Relaxed structures: P-421m AgYTe2(001) on Pm-3m KHgF3(100)

2 cells of AgYTe2(001) on 5 of KHgF3(100), with [110] along [012]; the film is strained by +0.1% and +0.1% in the plane and +0.0% along its normal. The learned potential PET-MAD placed the film on the substrate, for up to three pairs of terminations. DFT then relaxed up to 6 Å on each side of the interface, with the rest of the substrate held and the rest of the film rigid, and the same atoms of each slab alone.

The interface (20 Ag, 75 F, 25 Hg, 25 K, 40 Te and 20 Y atoms), relaxed in r2SCAN+rVV10:
205
Lattice="4.5102 9.0205 0 -9.0205 4.5102 0 0 0 57.6" pbc="T T F"
F -2.383 2.967 7.286
F -6.893 7.477 7.286
F -2.383 7.477 7.286
F 2.127 7.477 7.286
F -2.383 11.988 7.286
K -4.629 4.198 7.647
K -0.119 4.198 7.647
K -4.629 8.708 7.647
K -0.118 8.708 7.647
K -4.629 13.219 7.647
F -0.188 1.912 9.042
F -4.698 6.422 9.042
F -0.188 6.422 9.042
F -4.698 10.932 9.042
F -0.188 10.932 9.042
Hg -2.447 2.162 9.36
Hg -6.958 6.672 9.36
Hg -2.447 6.672 9.36
Hg 2.063 6.672 9.36
Hg -2.447 11.182 9.36
F -7.265 4.448 9.888
F -2.755 4.448 9.888
F 1.755 4.448 9.888
F -2.755 8.958 9.888
F 1.755 8.958 9.888
F -1.782 2.24 11.532
F -6.292 6.75 11.532
F -1.782 6.75 11.532
F 2.729 6.75 11.532
F -1.782 11.26 11.532
K -4.793 4.516 11.692
K -0.283 4.516 11.692
K -4.793 9.026 11.692
K -0.283 9.026 11.692
K 4.227 9.026 11.692
F -4.51 2.255 13.759
Hg -2.255 2.255 13.759
F 0 2.255 13.759
F -6.765 4.51 13.759
F -2.255 4.51 13.759
F 2.255 4.51 13.759
Hg -6.765 6.765 13.759
F -4.51 6.765 13.759
Hg -2.255 6.765 13.759
F 0 6.765 13.759
Hg 2.255 6.765 13.759
F -2.255 9.021 13.759
F 2.255 9.021 13.759
F -4.51 11.276 13.759
Hg -2.255 11.276 13.759
K 0 0 16.015
F -2.255 2.255 16.015
K -4.51 4.51 16.015
K 0 4.51 16.015
F -6.765 6.765 16.015
F -2.255 6.765 16.015
F 2.255 6.765 16.015
K -4.51 9.021 16.015
K 0 9.021 16.015
F -2.255 11.276 16.015
F -4.51 2.255 18.27
Hg -2.255 2.255 18.27
F 0 2.255 18.27
F -6.765 4.51 18.27
F -2.255 4.51 18.27
F 2.255 4.51 18.27
Hg -6.765 6.765 18.27
F -4.51 6.765 18.27
Hg -2.255 6.765 18.27
F 0 6.765 18.27
Hg 2.255 6.765 18.27
F -2.255 9.021 18.27
F 2.255 9.021 18.27
F -4.51 11.276 18.27
Hg -2.255 11.276 18.27
K 0 0 20.525
F -2.255 2.255 20.525
K -4.51 4.51 20.525
K 0 4.51 20.525
F -6.765 6.765 20.525
F -2.255 6.765 20.525
F 2.255 6.765 20.525
K -4.51 9.021 20.525
K 0 9.021 20.525
F -2.255 11.276 20.525
F -4.51 2.255 22.78
Hg -2.255 2.255 22.78
F 0 2.255 22.78
F -6.765 4.51 22.78
F -2.255 4.51 22.78
F 2.255 4.51 22.78
Hg -6.765 6.765 22.78
F -4.51 6.765 22.78
Hg -2.255 6.765 22.78
F 0 6.765 22.78
Hg 2.255 6.765 22.78
F -2.255 9.021 22.78
F 2.255 9.021 22.78
F -4.51 11.276 22.78
Hg -2.255 11.276 22.78
K -4.626 9.156 24.378
K -0.076 4.55 24.632
K -8.872 4.734 24.704
K -4.366 4.424 24.817
K 0.072 8.595 24.761
F -1.603 2.466 24.973
F 2.206 6.029 25.03
F -7.487 7.031 24.962
F -2.355 11.941 25.034
F -2.141 6.379 25.052
F -4.964 6.912 25.603
F -2.367 9.19 25.654
F 0.417 10.97 25.703
F 2.446 8.536 25.988
Hg -3.143 7.289 26.851
Hg -1.632 10.842 26.89
Hg -2.228 1.856 26.996
Hg -6.787 7.483 26.983
F -8.257 5.478 27.133
F -0.355 3.709 27.2
Hg 2.493 6.865 27.279
F -2.876 4.605 27.441
F -0.323 6.721 27.372
F -3.892 11.746 27.778
F -5.942 5.585 28.246
Y -1.151 5.161 28.461
Y -7.612 4.397 28.809
Te 2.101 4.821 28.917
Te -5.063 2.613 29.168
Te 2.902 9.586 29.22
Te -3.106 7.535 29.443
Ag -4.307 5.134 30.426
Ag -1.917 9.741 30.624
Ag -0.064 2.353 30.81
Ag 2.368 7.247 31.05
Y -5.248 8.536 31.434
Y -3.301 1.668 31.482
Te -1.794 4.359 31.565
Te -4.048 11.318 31.612
Te -6.712 5.852 31.7
Te -0.064 8.017 31.883
Te -1.346 0.8 33.739
Te 1.773 4.848 33.709
Te -5.034 2.64 33.773
Te -3.587 7.533 33.752
Y -7.693 3.946 34.112
Y -0.928 6.201 34.112
Ag 0.203 2.823 35.047
Ag -4.309 5.077 35.049
Ag 2.457 7.332 35.049
Ag -2.052 9.588 35.047
Y -3.181 1.692 35.986
Y -5.436 8.457 35.986
Te -1.847 4.374 36.373
Te -6.778 5.773 36.37
Te -0.012 8.028 36.37
Te -4.102 11.139 36.373
Te -1.353 0.778 38.359
Te -5.005 2.613 38.358
Te 1.76 4.868 38.358
Te -3.608 7.543 38.359
Y -7.693 3.946 38.744
Y -0.928 6.201 38.744
Ag 0.203 2.823 39.679
Ag -4.309 5.077 39.681
Ag 2.457 7.332 39.681
Ag -2.052 9.588 39.679
Y -3.181 1.692 40.618
Y -5.436 8.457 40.618
Te -1.847 4.374 41.005
Te -6.778 5.773 41.002
Te -0.012 8.028 41.002
Te -4.102 11.139 41.005
Te -1.353 0.778 42.991
Te -5.005 2.613 42.99
Te 1.76 4.868 42.99
Te -3.608 7.543 42.991
Y -7.693 3.946 43.376
Y -0.928 6.201 43.376
Ag 0.203 2.823 44.311
Ag -4.309 5.077 44.313
Ag 2.457 7.332 44.313
Ag -2.052 9.588 44.311
Y -3.181 1.692 45.25
Y -5.436 8.457 45.25
Te -1.847 4.374 45.636
Te -6.778 5.773 45.634
Te -0.012 8.028 45.634
Te -4.102 11.139 45.636
Te -1.264 0.738 47.502
Te -5.1 2.65 47.501
Te 1.665 4.905 47.501
Te -3.519 7.503 47.502
Y -7.695 3.944 48.166
Y -0.93 6.199 48.166
Ag 0.203 2.821 48.969
Ag -4.306 5.075 48.969
Ag 2.459 7.33 48.969
Ag -2.052 9.586 48.969
Y -3.183 1.692 49.467
Y -5.438 8.458 49.467
Te -1.907 4.24 50.329
Te -6.713 5.902 50.325
Te 0.053 8.157 50.325
Te -4.162 11.005 50.329

The strained slab of P-421m AgYTe2(001) alone (20 Ag, 40 Te and 20 Y atoms), relaxed in r2SCAN+rVV10:
80
Lattice="4.5102 9.0205 0 -9.0205 4.5102 0 0 0 34.56" pbc="T T F"
Te -1.236 0.7 6.603
Te -5.134 2.649 6.603
Te 1.631 4.904 6.603
Te -3.491 7.465 6.604
Y -7.695 3.93 7.454
Y -0.93 6.184 7.455
Ag 0.197 2.802 7.981
Ag -4.311 5.056 7.982
Ag 2.454 7.312 7.981
Ag -2.054 9.565 7.982
Y -3.185 1.673 8.758
Y -5.44 8.438 8.758
Te -1.883 4.278 9.433
Te -6.743 5.834 9.434
Te 0.024 8.088 9.435
Te -4.138 11.044 9.432
Te -1.369 0.766 11.302
Te -4.999 2.58 11.303
Te 1.767 4.835 11.303
Te -3.624 7.532 11.302
Y -7.695 3.925 11.713
Y -0.93 6.18 11.713
Ag 0.201 2.802 12.649
Ag -2.054 9.568 12.649
Ag -4.311 5.056 12.65
Ag 2.454 7.312 12.65
Y -3.183 1.671 13.588
Y -5.439 8.436 13.588
Te -1.849 4.353 13.974
Te -6.78 5.752 13.972
Te -0.015 8.007 13.972
Te -4.104 11.119 13.974
Te -1.356 0.757 15.961
Te -5.007 2.593 15.96
Te 1.758 4.848 15.96
Te -3.611 7.522 15.961
Y -7.695 3.925 16.345
Y -0.93 6.18 16.345
Ag 0.201 2.802 17.28
Ag -4.311 5.056 17.282
Ag 2.454 7.312 17.282
Ag -2.054 9.568 17.28
Y -3.183 1.671 18.219
Y -5.439 8.436 18.219
Te -1.849 4.353 18.606
Te -6.78 5.752 18.604
Te -0.015 8.007 18.604
Te -4.104 11.119 18.606
Te -1.356 0.757 20.592
Te -5.007 2.593 20.591
Te 1.758 4.848 20.591
Te -3.611 7.522 20.592
Y -7.695 3.925 20.977
Y -0.93 6.18 20.977
Ag 0.201 2.802 21.912
Ag -4.311 5.056 21.914
Ag 2.454 7.312 21.914
Ag -2.054 9.568 21.912
Y -3.183 1.671 22.851
Y -5.439 8.436 22.851
Te -1.849 4.353 23.238
Te -6.78 5.752 23.235
Te -0.015 8.007 23.235
Te -4.104 11.119 23.238
Te -1.266 0.717 25.103
Te -5.103 2.63 25.102
Te 1.663 4.885 25.102
Te -3.522 7.482 25.103
Y -7.698 3.924 25.767
Y -0.932 6.179 25.767
Ag 0.201 2.8 26.57
Ag -4.309 5.054 26.57
Ag 2.457 7.309 26.57
Ag -2.054 9.565 26.57
Y -3.185 1.672 27.069
Y -5.441 8.437 27.069
Te -1.909 4.219 27.93
Te -6.715 5.882 27.927
Te 0.05 8.137 27.927
Te -4.165 10.984 27.93

The interface (20 Ag, 75 F, 25 Hg, 25 K, 40 Te and 20 Y atoms), relaxed in r2SCAN+rVV10:
205
Lattice="4.5102 9.0205 0 -9.0205 4.5102 0 0 0 57.6" pbc="T T F"
Hg -2.267 2.246 6.995
Hg -6.777 6.756 6.995
Hg -2.267 6.756 6.995
Hg 2.244 6.756 6.995
Hg -2.267 11.267 6.995
F -0.011 2.241 7.126
F -6.78 4.5 7.102
F -2.27 4.5 7.102
F 2.241 4.499 7.102
F -4.521 6.751 7.126
F -0.011 6.751 7.126
F -2.27 9.01 7.102
F 2.241 9.01 7.102
F -4.521 11.262 7.126
F -0.011 11.262 7.126
K -4.516 4.496 9.148
K -0.006 4.496 9.148
K -4.516 9.007 9.148
K -0.006 9.007 9.148
K 4.504 9.007 9.148
F -2.257 2.251 9.274
F -6.768 6.761 9.274
F -2.257 6.761 9.274
F 2.253 6.761 9.274
F -2.257 11.271 9.274
F -4.51 2.255 11.518
Hg -2.255 2.255 11.518
F 0 2.255 11.518
F -6.765 4.51 11.518
F -2.255 4.51 11.518
F 2.255 4.51 11.518
Hg -6.765 6.765 11.518
F -4.51 6.765 11.518
Hg -2.255 6.765 11.518
F 0 6.765 11.518
Hg 2.255 6.765 11.518
F -2.255 9.021 11.518
F 2.255 9.021 11.518
F -4.51 11.276 11.518
Hg -2.255 11.276 11.518
K 0 0 13.773
F -2.255 2.255 13.773
K -4.51 4.51 13.773
K 0 4.51 13.773
F -6.765 6.765 13.773
F -2.255 6.765 13.773
F 2.255 6.765 13.773
K -4.51 9.021 13.773
K 0 9.021 13.773
F -2.255 11.276 13.773
F -4.51 2.255 16.028
Hg -2.255 2.255 16.028
F 0 2.255 16.028
F -6.765 4.51 16.028
F -2.255 4.51 16.028
F 2.255 4.51 16.028
Hg -6.765 6.765 16.028
F -4.51 6.765 16.028
Hg -2.255 6.765 16.028
F 0 6.765 16.028
Hg 2.255 6.765 16.028
F -2.255 9.021 16.028
F 2.255 9.021 16.028
F -4.51 11.276 16.028
Hg -2.255 11.276 16.028
K 0 0 18.283
F -2.255 2.255 18.283
K -4.51 4.51 18.283
K 0 4.51 18.283
F -6.765 6.765 18.283
F -2.255 6.765 18.283
F 2.255 6.765 18.283
K -4.51 9.021 18.283
K 0 9.021 18.283
F -2.255 11.276 18.283
F -4.51 2.255 20.538
Hg -2.255 2.255 20.538
F 0 2.255 20.538
F -6.765 4.51 20.538
F -2.255 4.51 20.538
F 2.255 4.51 20.538
Hg -6.765 6.765 20.538
F -4.51 6.765 20.538
Hg -2.255 6.765 20.538
F 0 6.765 20.538
Hg 2.255 6.765 20.538
F -2.255 9.021 20.538
F 2.255 9.021 20.538
F -4.51 11.276 20.538
Hg -2.255 11.276 20.538
K 4.422 9.052 22.304
K -0.027 8.998 22.36
K -4.556 4.17 22.525
K -4.457 8.873 22.485
K -0.132 4.583 22.576
F -2.836 2.097 22.748
F -5.916 6.408 22.778
F -2.282 7.256 22.814
F 2.34 7.486 22.763
F -1.761 11.068 22.825
F 2.114 4.423 23.951
F 0.006 2.006 24.125
Hg 2.441 6.644 24.715
Hg -6.596 6.676 24.738
F -0.047 6.675 24.683
F -4.211 10.78 24.692
F -2.106 4.39 24.825
Hg -2.12 2.128 24.903
F -6.299 4.187 25.112
Hg -2.163 6.806 25.085
Hg -1.969 10.979 25.116
F 2.556 8.977 25.354
F -4.252 6.807 25.569
F 0.282 10.994 25.677
F -2.027 8.959 26.008
K 0.237 4.438 26.3
K -8.647 4.479 26.35
F 2.264 6.067 26.721
F -7.37 6.743 26.654
K -4.17 4.365 26.819
K 0.491 8.522 26.957
K -4.57 9.183 26.968
F -0.669 6.454 27.841
F -3.636 11.517 27.896
F -1.847 3.955 28.061
Te -3.867 6.775 29.409
Te 3.042 9.054 29.414
Te -0.673 10.874 29.366
Te 1.6 4.119 29.503
Y -1.214 5.317 29.509
Y -3.416 12.009 29.918
Ag 0.034 2.089 30.739
Ag -4.498 4.291 30.748
Ag 2.276 6.609 30.715
Ag -2.219 8.804 30.68
Y 1.141 9.918 31.598
Y -5.652 7.612 31.651
Te -0.221 7.231 31.982
Te -2.049 3.575 32.065
Te -6.975 4.956 32.06
Te -4.298 10.264 32.135
Te 1.57 4.066 34.047
Te -3.791 6.747 34.045
Te 2.966 9.008 34.032
Te -0.676 10.827 34.037
Y -1.11 5.407 34.405
Y -3.365 12.172 34.405
Ag 0.021 2.029 35.341
Ag -4.491 4.283 35.343
Ag 2.274 6.538 35.343
Ag -2.234 8.794 35.341
Y -5.619 7.663 36.279
Y 1.147 9.918 36.279
Te -2.029 3.58 36.666
Te -6.96 4.979 36.664
Te -0.194 7.234 36.664
Te -4.284 10.345 36.666
Te 1.578 4.074 38.651
Te -3.791 6.749 38.653
Te 2.975 9.004 38.653
Te -0.677 10.84 38.651
Y -1.11 5.407 39.037
Y -3.365 12.172 39.037
Ag 0.021 2.029 39.972
Ag -4.491 4.283 39.974
Ag 2.274 6.538 39.974
Ag -2.234 8.794 39.972
Y -5.619 7.663 40.911
Y 1.147 9.918 40.911
Te -2.029 3.58 41.298
Te -6.96 4.979 41.296
Te -0.194 7.234 41.296
Te -4.284 10.345 41.298
Te 1.578 4.074 43.283
Te -3.791 6.749 43.284
Te 2.975 9.004 43.284
Te -0.677 10.84 43.283
Y -1.11 5.407 43.669
Y -3.365 12.172 43.669
Ag 0.021 2.029 44.604
Ag -4.491 4.283 44.606
Ag 2.274 6.538 44.606
Ag -2.234 8.794 44.604
Y -5.619 7.663 45.543
Y 1.147 9.918 45.543
Te -2.029 3.58 45.93
Te -6.96 4.979 45.927
Te -0.194 7.234 45.927
Te -4.284 10.345 45.93
Te 1.483 4.112 47.794
Te -3.702 6.709 47.795
Te 3.064 8.964 47.795
Te -0.772 10.877 47.794
Y -1.112 5.405 48.459
Y -3.367 12.171 48.459
Ag 0.021 2.027 49.262
Ag -4.489 4.281 49.262
Ag 2.277 6.536 49.262
Ag -2.234 8.792 49.262
Y -5.62 7.664 49.761
Y 1.145 9.919 49.761
Te -2.089 3.446 50.622
Te -6.895 5.108 50.619
Te -0.13 7.363 50.619
Te -4.345 10.211 50.622
